Relaxed structures from a DFT study of interstitial H in amorphous Ga-Zn oxide (Ga:Zn = 1:2)

They can include metastable forms and reference structures, such as a clean host or a free molecule. Learned potentials proposed many of the starting structures, and made any amorphous part.

A periodic cell (Ga24HO84Zn48, charge -1), relaxed in r2SCAN:
157
Lattice="12.5407 0 0 0 12.5407 0 0 0 12.5407" pbc="T T T"
Zn 11.338 7.088 0.034
O 11.83 0.638 0.069
Ga 7.238 7.823 0.243
Zn 2.193 11.282 0.334
O 0.486 10.369 0.392
O 6.78 3.23 0.463
Zn 0.944 4.004 0.474
Ga 5.535 10.586 0.521
O 8.882 1.336 0.597
O 9.653 6.476 0.941
O 4.612 1.443 0.972
O 1.797 5.701 0.966
O 10.025 10.898 0.986
Ga 11.714 11.556 0.988
Ga 10.168 4.718 1.07
Zn 8.425 12.007 1.113
Zn 2.732 1.266 1.187
Zn 6.516 5.035 1.287
Ga 3.324 6.745 1.326
Zn 12.12 1.693 1.739
O 11.914 4.487 1.654
O 12.265 7.44 1.679
Zn 0.86 8.931 1.711
O 1.384 2.491 1.894
O 2.734 8.337 2.03
O 4.813 6.097 2.095
O 7.415 8.081 2.074
O 2.465 12.037 2.205
Ga 8.949 2.06 2.278
O 9.053 3.894 2.33
O 5.433 10.352 2.33
Zn 5.541 2.147 2.509
Ga 0.315 5.901 2.496
O 12.253 12.224 2.642
Zn 9.236 7.315 2.674
O 4.086 3.401 2.925
O 10.603 1.639 2.967
O 8.181 11.697 3.049
O 7.346 1.777 3.132
Zn 4.118 11.501 3.134
O 6.576 4.611 3.188
Ga 2.274 3.367 3.288
Ga 6.283 8.961 3.255
O 1.657 5.058 3.533
O 10.069 8.854 3.479
O 0.74 9.68 3.489
Ga 4.818 4.983 3.552
Ga 1.253 11.45 3.582
O 5.145 0.426 3.882
Ga 8.209 4.489 3.94
Zn 2.784 8.921 3.894
Ga 9.053 10.27 3.922
Ga 6.996 0.185 4.006
Ga 11.168 0.339 4.176
O 9.105 6.035 4.156
Zn 11.839 8.556 4.172
O 12.236 6.623 4.267
O 4.99 8.51 4.529
O 2.91 10.822 4.521
O 7.429 9.638 4.598
O 2.409 2.494 4.901
O 10.252 11.343 4.892
O 0.341 12.323 5.047
Zn 4.064 1.29 5.244
O 4.185 5.364 5.185
Zn 10.681 5.919 5.242
Zn 1.339 6.004 5.205
O 2.22 7.791 5.446
O 8.16 3.417 5.46
Zn 4.176 7.192 5.677
O 7.341 0.537 5.798
Zn 1.189 1.306 5.837
O 10.622 1.261 5.75
O 11.446 4.261 5.945
O 5.087 2.716 6.039
O 12.194 9.126 6.131
Zn 6.176 9.333 6.067
Ga 6.854 2.35 6.244
Zn 9.994 3.005 6.165
Zn 3.449 3.838 6.184
Zn 11.845 11.013 6.186
Zn 9.292 0.049 6.265
Zn 3.342 11.108 6.394
O 2.884 0.474 6.603
O 1.785 4.859 6.784
Ga 1.376 8.686 6.843
O 5.268 10.838 6.918
O 10.09 6.676 6.971
Ga 0.161 3.97 7.25
O 0.553 2.194 7.394
O 6.763 8.107 7.468
Zn 11.32 8.066 7.542
O 3.929 7.264 7.569
O 2.046 10.212 7.556
Zn 6.85 11.834 7.632
Zn 8.543 7.585 7.728
O 8.716 11.537 7.671
O 9.412 3.316 8.027
O 0.648 7.395 8.024
O 11.526 11.649 7.983
O 6.828 1.886 8.089
Zn 2.519 6.161 8.123
Zn 10.027 5.136 8.275
Ga 2.604 0.984 8.377
Zn 11.965 1.011 8.457
Ga 5.399 7.546 8.605
O 9.924 9.01 8.575
O 3.355 2.649 8.754
O 11.882 4.619 8.806
Ga 9.997 10.876 8.801
Zn 4.707 10.73 8.853
Zn 5.122 1.882 9.031
Zn 0.816 10.927 9.024
Ga 8.206 2.593 9.142
O 4.003 12.491 9.125
O 1.18 0.312 9.285
O 8.968 6.389 9.396
Zn 0.214 6.207 9.526
O 5.809 6.132 9.635
O 6.588 11.243 9.551
O 4.944 9.011 9.684
O 2.162 5.54 9.862
O 11.425 1.799 10.114
Zn 2.63 3.674 10.304
Zn 9.786 7.862 10.255
O 7.573 3.736 10.427
Zn 7.533 5.635 10.416
O 8.514 1.38 10.55
Zn 6.786 9.642 10.577
O 9.857 11.377 10.552
Zn 11.642 3.722 10.686
Zn 7.099 0.06 10.829
O 5.51 1.307 10.872
Zn 0.179 9.628 10.866
Zn 3.93 0.055 11.079
Zn 0.65 1.194 11.098
Zn 10.299 0.651 11.202
O 0.995 3.169 11.322
Zn 4.907 5.653 11.254
O 12.252 5.868 11.342
O 1.799 8.473 11.379
O 11.115 8.619 11.398
O 8.283 8.667 11.425
Zn 3.939 8.751 11.358
O 4.179 3.897 11.53
Zn 1.755 6.4 11.598
Ga 8.331 2.804 11.936
Zn 9.748 9.972 11.89
O 2.274 0.502 11.983
O 9.985 3.74 12.05
O 3.747 6.937 12.066
O 3.945 10.801 12.098
Ga 5.241 2.577 12.191
O 6.83 6.109 12.274
H 1.804 8.666 12.327
O 5.82 8.93 12.289
O 6.969 11.556 12.488

A periodic cell (Ga24HO84Zn48, charge -1), relaxed in HSE06:
157
Lattice="12.5407 0 0 0 12.5407 0 0 0 12.5407" pbc="T T T"
Zn 11.338 7.084 0.044
O 11.834 0.622 0.068
Ga 7.227 7.831 0.24
Zn 2.193 11.29 0.338
O 0.494 10.365 0.402
O 6.783 3.239 0.457
Zn 0.947 4.009 0.485
Ga 5.534 10.586 0.527
O 8.87 1.342 0.611
O 4.612 1.463 0.973
O 1.806 5.702 0.968
O 9.662 6.463 0.957
O 10.025 10.907 0.975
Ga 11.717 11.546 0.987
Ga 10.17 4.711 1.086
Zn 8.423 12.011 1.125
Zn 2.734 1.266 1.186
Zn 6.51 5.041 1.276
Ga 3.323 6.747 1.321
Zn 12.128 1.668 1.74
O 11.916 4.49 1.66
O 12.278 7.435 1.682
Zn 0.867 8.925 1.716
O 1.386 2.491 1.9
O 2.739 8.331 2.036
O 4.804 6.08 2.079
O 7.399 8.082 2.067
O 2.466 12.042 2.21
Ga 8.953 2.063 2.286
O 5.427 10.349 2.332
O 9.067 3.89 2.354
Zn 5.54 2.144 2.513
Ga 0.31 5.899 2.5
O 12.251 12.215 2.639
Zn 9.219 7.317 2.68
O 4.084 3.399 2.94
O 10.604 1.623 2.958
O 7.349 1.783 3.134
Zn 4.12 11.51 3.14
O 8.171 11.702 3.064
O 6.578 4.625 3.182
Ga 2.273 3.368 3.289
Ga 6.282 8.965 3.256
Ga 4.822 4.982 3.539
O 1.646 5.051 3.532
O 10.064 8.862 3.47
O 0.742 9.683 3.49
Ga 1.252 11.45 3.576
O 5.15 0.43 3.889
Ga 8.199 4.493 3.945
Zn 2.77 8.922 3.897
Ga 9.051 10.272 3.922
Ga 6.998 0.203 4.016
Ga 11.166 0.338 4.174
O 9.089 6.037 4.162
Zn 11.835 8.557 4.163
O 12.229 6.622 4.265
O 5.004 8.5 4.531
O 2.909 10.823 4.514
O 7.434 9.631 4.59
O 2.412 2.496 4.897
O 10.253 11.342 4.883
O 0.344 12.332 5.033
O 4.187 5.369 5.164
Zn 10.672 5.918 5.236
Zn 1.333 6.008 5.197
Zn 4.072 1.306 5.252
O 8.149 3.426 5.464
O 2.219 7.79 5.452
O 10.601 1.257 5.733
Zn 4.173 7.188 5.676
O 7.335 0.553 5.804
Zn 1.202 1.304 5.844
O 11.43 4.266 5.952
O 5.089 2.726 6.053
O 12.197 9.132 6.128
Zn 6.184 9.315 6.061
Zn 9.987 2.999 6.165
Zn 3.445 3.852 6.154
Zn 11.848 11.02 6.176
Zn 9.282 0.036 6.253
Ga 6.852 2.364 6.259
Zn 3.346 11.107 6.386
O 2.895 0.475 6.61
O 1.774 4.862 6.78
Ga 1.37 8.686 6.842
O 5.276 10.824 6.916
O 10.095 6.679 6.967
Ga 0.152 3.972 7.243
O 0.53 2.201 7.374
O 6.762 8.087 7.461
Zn 11.319 8.073 7.532
O 2.055 10.204 7.543
O 3.936 7.248 7.569
Zn 6.857 11.814 7.637
Zn 8.546 7.576 7.724
O 8.719 11.522 7.661
O 9.405 3.314 8.028
O 0.648 7.402 8.027
O 11.516 11.66 7.967
O 6.827 1.915 8.101
Zn 2.507 6.168 8.119
Zn 10.026 5.135 8.265
Ga 2.627 0.963 8.389
Zn 11.978 1.015 8.459
Ga 5.403 7.531 8.598
O 9.925 9.012 8.57
O 3.35 2.626 8.78
O 11.879 4.615 8.803
Zn 4.721 10.715 8.845
Ga 10.004 10.875 8.791
Zn 5.127 1.901 9.05
Zn 0.82 10.93 9.012
O 4.008 12.469 9.137
Ga 8.211 2.597 9.152
O 1.187 0.316 9.277
O 8.967 6.39 9.391
Zn 0.224 6.185 9.526
O 5.807 6.119 9.625
O 6.592 11.245 9.556
O 4.957 8.995 9.68
O 2.166 5.545 9.862
O 11.431 1.793 10.116
Zn 9.76 7.879 10.249
Zn 2.63 3.678 10.312
O 7.595 3.737 10.436
Zn 7.53 5.632 10.409
O 9.86 11.372 10.538
O 8.514 1.383 10.557
Zn 6.774 9.642 10.579
Zn 11.649 3.713 10.689
Zn 7.096 0.061 10.84
Zn 0.16 9.606 10.847
O 5.51 1.31 10.881
Zn 3.936 0.051 11.086
Zn 0.654 1.194 11.099
Zn 10.305 0.642 11.19
Zn 4.901 5.661 11.247
O 0.995 3.171 11.333
O 12.264 5.876 11.347
O 1.805 8.475 11.37
O 11.099 8.607 11.403
O 8.272 8.675 11.43
Zn 3.94 8.754 11.353
O 4.192 3.897 11.525
Zn 1.754 6.41 11.604
Ga 8.34 2.804 11.944
Zn 9.749 9.975 11.884
O 2.279 0.503 11.985
O 9.989 3.733 12.07
O 3.748 6.944 12.067
O 3.948 10.803 12.106
Ga 5.247 2.583 12.192
O 6.831 6.123 12.268
H 1.798 8.698 12.306
O 5.817 8.939 12.29
O 6.963 11.558 12.501

A periodic cell (Ga24O84Zn48), relaxed in r2SCAN:
156
Lattice="12.5407 0 0 0 12.5407 0 0 0 12.5407" pbc="T T T"
O 11.824 0.638 0.1
Zn 11.304 7.11 0.133
Ga 7.191 7.818 0.236
Zn 2.238 11.267 0.348
Zn 0.978 4.103 0.407
O 0.504 10.391 0.402
O 6.799 3.218 0.457
Ga 5.562 10.582 0.528
O 8.917 1.337 0.606
O 4.621 1.437 0.951
O 1.788 5.776 0.979
O 9.654 6.446 0.962
O 10.022 10.912 1.007
Ga 11.713 11.556 1.021
Ga 10.189 4.691 1.065
Zn 8.421 12.027 1.146
Zn 2.74 1.266 1.183
Zn 6.525 5.023 1.27
Ga 3.351 6.757 1.294
O 11.943 4.507 1.615
Zn 1.038 8.898 1.644
Zn 12.139 1.717 1.755
O 12.29 7.51 1.752
O 1.395 2.501 1.86
O 4.817 6.035 2.043
O 2.862 8.361 2.038
O 7.399 8.057 2.068
O 2.481 12.034 2.21
Ga 8.972 2.043 2.297
O 9.075 3.874 2.325
O 5.476 10.369 2.341
Zn 5.556 2.115 2.496
Ga 0.365 5.903 2.475
Zn 9.197 7.283 2.697
O 12.275 12.219 2.662
O 10.626 1.641 3.005
O 4.101 3.346 2.951
O 7.359 1.752 3.131
Zn 4.133 11.495 3.123
O 8.193 11.687 3.063
O 6.591 4.591 3.175
Ga 2.283 3.324 3.281
Ga 6.291 8.956 3.259
O 0.793 9.651 3.442
O 1.682 5.015 3.527
Ga 4.824 4.95 3.521
O 10.068 8.828 3.458
Ga 1.276 11.417 3.583
O 5.153 0.412 3.902
Ga 8.214 4.46 3.94
Zn 2.848 8.901 3.901
Ga 9.064 10.246 3.904
Ga 6.998 0.164 4.013
Zn 11.881 8.485 4.005
Ga 11.207 0.331 4.192
O 9.118 5.997 4.171
O 12.247 6.559 4.262
O 5.008 8.503 4.541
O 2.94 10.805 4.523
O 7.451 9.615 4.596
O 2.407 2.447 4.903
O 10.251 11.337 4.882
O 0.359 12.263 5.069
O 4.234 5.321 5.173
Zn 1.339 5.918 5.202
Zn 10.706 5.854 5.237
Zn 4.055 1.256 5.26
O 2.252 7.701 5.384
O 8.182 3.374 5.462
Zn 4.216 7.145 5.659
O 7.371 0.514 5.802
O 10.709 1.224 5.816
Zn 1.192 1.263 5.844
O 11.487 4.211 5.994
O 5.081 2.655 6.105
O 12.214 9.054 6.07
Zn 6.22 9.312 6.078
Zn 11.797 10.911 6.101
Zn 9.298 0.05 6.232
Zn 10.015 2.97 6.179
Zn 3.467 3.817 6.16
Ga 6.863 2.325 6.251
Zn 3.448 11.083 6.361
O 2.868 0.413 6.639
O 1.808 4.809 6.802
Ga 1.379 8.555 6.757
O 5.335 10.841 6.92
O 10.071 6.593 6.968
Ga 0.198 3.913 7.301
O 0.624 2.128 7.461
O 3.942 7.248 7.545
Zn 11.309 7.989 7.461
O 6.783 8.084 7.477
O 2.16 10.038 7.492
Zn 8.539 7.502 7.732
O 8.805 11.56 7.694
Zn 6.918 11.86 7.657
O 9.448 3.257 8.05
O 0.619 7.346 7.978
O 11.665 11.462 8.004
O 6.85 1.831 8.095
Zn 2.571 6.123 8.134
Zn 10.035 5.088 8.299
Zn 11.975 0.928 8.44
Ga 2.604 0.997 8.4
Zn 1.017 11.043 8.548
Ga 5.396 7.543 8.603
O 9.98 8.952 8.578
O 3.347 2.635 8.813
Ga 10.032 10.807 8.805
O 11.892 4.559 8.863
Zn 4.765 10.749 8.85
Zn 5.13 1.884 9.015
O 4.002 12.479 9.134
Ga 8.222 2.545 9.15
O 1.203 0.202 9.323
O 8.977 6.351 9.417
Zn 0.242 6.168 9.52
O 5.79 6.115 9.623
O 6.64 11.249 9.552
O 4.978 9.023 9.668
O 2.179 5.544 9.866
O 11.443 1.67 10.098
Zn 2.617 3.699 10.341
Zn 9.762 7.845 10.271
O 7.595 3.707 10.419
Zn 7.505 5.607 10.408
O 10.026 11.327 10.548
O 8.531 1.343 10.569
Zn 11.582 3.571 10.635
Zn 6.75 9.613 10.565
Zn 7.07 0.068 10.852
O 5.515 1.333 10.862
O 1.908 8.679 10.914
Zn 3.942 0.087 11.091
Zn 0.638 1.181 11.153
Zn 4.856 5.697 11.242
Zn 10.287 0.61 11.252
O 0.935 3.18 11.303
Zn 3.827 8.871 11.31
Zn 0.234 9.193 11.327
O 12.382 6.162 11.373
O 8.259 8.659 11.421
Zn 1.793 6.686 11.513
O 11.013 8.67 11.471
O 4.164 3.926 11.568
Ga 8.345 2.789 11.937
Zn 9.63 10.013 11.923
O 2.264 0.496 11.981
O 10.022 3.723 12.021
O 3.71 7.02 12.031
O 3.989 10.867 12.108
Ga 5.243 2.601 12.187
O 6.809 6.105 12.256
O 5.791 8.933 12.284
O 7.009 11.54 12.49
